Relaxed crystal structures

Ti4Ir7Ge6 (Im-3m), relaxed in r2SCAN:
{"group": "Im-3m", "cell": {"a": 8.018}, "sites": [["Ti", "8c", 0.25, 0.25, 0.25], ["Ir", "12d", 0.25, 0, 0.5], ["Ir", "2a", 0, 0, 0], ["Ge", "12e", 0.311, 0, 0]]}

Ti2GaGeC (P21/m), relaxed in r2SCAN:
{"group": "P2_1/m", "cell": {"a": 5.336, "b": 3.079, "c": 9.084, "beta": 101.21}, "sites": [["Ti", "2e", 0.9598, 0.75, 0.1278], ["Ti", "2e", 0.4582, 0.25, 0.1286], ["Ge", "2e", 0.7104, 0.75, 0.3583], ["Ga", "2e", 0.1985, 0.25, 0.367], ["C", "2e", 0.2508, 0.75, -0.0008]]}

Ti2GaGeC (Pnma), relaxed in r2SCAN:
{"group": "Pnma", "cell": {"a": 17.824, "b": 3.079, "c": 5.343}, "sites": [["Ti", "4c", 0.0635, 0.75, 0.9177], ["Ti", "4c", 0.0643, 0.25, 0.4152], ["Ge", "4c", 0.1793, 0.75, 0.5968], ["Ga", "4c", 0.1833, 0.25, 0.0678], ["C", "4c", 0.9997, 0.75, 0.2512]]}

Ti6Ga2Ge4C3 (C2/c), relaxed in r2SCAN:
{"group": "C2/c", "cell": {"a": 9.221, "b": 5.323, "c": 17.786, "beta": 90}, "sites": [["Ti", "8f", 0.0003, 0.6665, 0.0648], ["Ti", "8f", 0.3332, 0.6673, 0.0648], ["Ti", "8f", 0.6664, 0.6662, 0.0648], ["Ge", "8f", 0, 0.3334, 0.1804], ["Ge", "8f", 0.6666, 0.3332, 0.1799], ["Ga", "8f", 0.3334, 0.3334, 0.183], ["C", "4a", 0, 0, 0], ["C", "8f", 0.3333, -0.0004, 0]]}

Ti6Al2Ge4C3 (C2/c), relaxed in r2SCAN:
{"group": "C2/c", "cell": {"a": 9.186, "b": 5.311, "c": 17.958, "beta": 90}, "sites": [["Ti", "8f", 0.0001, 0.6667, 0.0644], ["Ti", "8f", 0.3332, 0.667, 0.0644], ["Ti", "8f", 0.6665, 0.6666, 0.0647], ["Ge", "8f", 0.0002, 0.3346, 0.1801], ["Ge", "8f", 0.6667, 0.3338, 0.1783], ["Al", "8f", 0.3335, 0.3336, 0.1846], ["C", "4a", 0, 0, 0], ["C", "8f", 0.3333, -0.0007, 0]]}

TiVGaGeC (Pnma), relaxed in r2SCAN:
{"group": "Pnma", "cell": {"a": 17.684, "b": 2.986, "c": 5.188}, "sites": [["Ti", "4c", 0.0655, 0.75, 0.916], ["V", "4c", 0.064, 0.25, 0.4185], ["Ge", "4c", 0.1773, 0.75, 0.5798], ["Ga", "4c", 0.1836, 0.25, 0.0862], ["C", "4c", 1.0009, 0.75, 0.259]]}

Ti4V2Ga2Ge4C3 (C2/c), relaxed in r2SCAN:
{"group": "C2/c", "cell": {"a": 9.051, "b": 5.221, "c": 17.678, "beta": 90.09}, "sites": [["V", "8f", 0.0006, 0.669, 0.0628], ["Ti", "8f", 0.3325, 0.6669, 0.0667], ["Ti", "8f", 0.6676, 0.6654, 0.0667], ["Ge", "8f", 0.0019, 0.3413, 0.1795], ["Ge", "8f", 0.6618, 0.3267, 0.1796], ["Ga", "8f", 0.3397, 0.3286, 0.1825], ["C", "4a", 0, 0, 0], ["C", "8f", 0.3377, -0.0002, 0.0001]]}

Ti4V2Ga2Ge4C3 (C2/c), relaxed in PBEsol:
{"group": "C2/c", "cell": {"a": 8.963, "b": 5.172, "c": 17.663, "beta": 90.1}, "sites": [["V", "8f", 0.0006, 0.6689, 0.0626], ["Ti", "8f", 0.3324, 0.6668, 0.0664], ["Ti", "8f", 0.6676, 0.6653, 0.0664], ["Ge", "8f", 0.0014, 0.3404, 0.1794], ["Ge", "8f", 0.6625, 0.3276, 0.1797], ["Ga", "8f", 0.339, 0.3291, 0.1822], ["C", "4a", 0, 0, 0], ["C", "8f", 0.3375, -0.0001, 0.0001]]}

Ti4V2Ga2Ge4C3 (C2), relaxed in r2SCAN:
{"group": "C2", "cell": {"a": 9.096, "b": 5.245, "c": 17.393, "beta": 90.19}, "sites": [["Ge", "2a", 0, 0.6667, 0], ["Ge", "4c", 0.3459, 0.7017, 0], ["V", "4c", 0.0007, 0.354, 0.1213], ["Ti", "4c", 0.3322, 0.359, 0.1154], ["Ti", "4c", 0.6689, 0.3588, 0.1155], ["C", "4c", 0.0011, 0.0231, 0.1838], ["C", "4c", 0.3376, 0.0246, 0.1837], ["C", "4c", 0.6646, 0.0253, 0.1838], ["V", "4c", 0.0015, 0.6938, 0.2452], ["Ti", "4c", 0.3344, 0.691, 0.2511], ["Ti", "4c", 0.6691, 0.6885, 0.2508], ["Ge", "4c", 0.0082, 0.3842, 0.3654], ["Ge", "4c", 0.6587, 0.3456, 0.3676], ["Ga", "4c", 0.3363, 0.3505, 0.3733], ["Ge", "2b", 0, -0.0731, 0.5], ["Ga", "4c", 0.339, -0.0901, 0.4939]]}

Ti4V2Ga2Ge4C3 (Cmc21), relaxed in r2SCAN:
{"group": "Cmc2_1", "cell": {"a": 9.029, "b": 5.216, "c": 17.717}, "sites": [["Ti", "4a", 0, 0.6657, 0.0667], ["V", "8b", 0.335, 0.6685, 0.0634], ["Ge", "4a", 0, 0.3308, 0.1764], ["Ga", "8b", 0.3285, 0.3389, 0.1789], ["Ti", "4a", 0, 0.3369, 0.9329], ["Ti", "8b", 0.3344, 0.3323, 0.9339], ["Ge", "4a", 0, 0.6724, 0.8163], ["Ge", "8b", 0.3319, 0.6647, 0.817], ["C", "4a", 0, 0.006, 0.001], ["C", "8b", 0.3309, -0.002, 0.0014]]}
